Relaxed crystal structures

LaYS3 (Pnma), relaxed in r2SCAN+rVV10:
{"group": "Pnma", "cell": {"a": 7.455, "b": 4.047, "c": 15.383}, "sites": [["La", "4c", 0.1418, 0.25, 0.1999], ["Y", "4c", 0.7713, 0.25, 0.5438], ["S", "4c", 0.0119, 0.25, 0.3956], ["S", "4c", 0.8721, 0.25, 0.9402], ["S", "4c", 0.1516, 0.25, 0.7848]]}

YAcS3 (Pnma), relaxed in r2SCAN+rVV10:
{"group": "Pnma", "cell": {"a": 8.2, "b": 4.095, "c": 14.792}, "sites": [["Ac", "4c", 0.1245, 0.25, 0.192], ["Y", "4c", 0.8116, 0.25, 0.5465], ["S", "4c", -0.0014, 0.25, 0.3895], ["S", "4c", 0.8436, 0.25, 0.9582], ["S", "4c", 0.1619, 0.25, 0.7902]]}
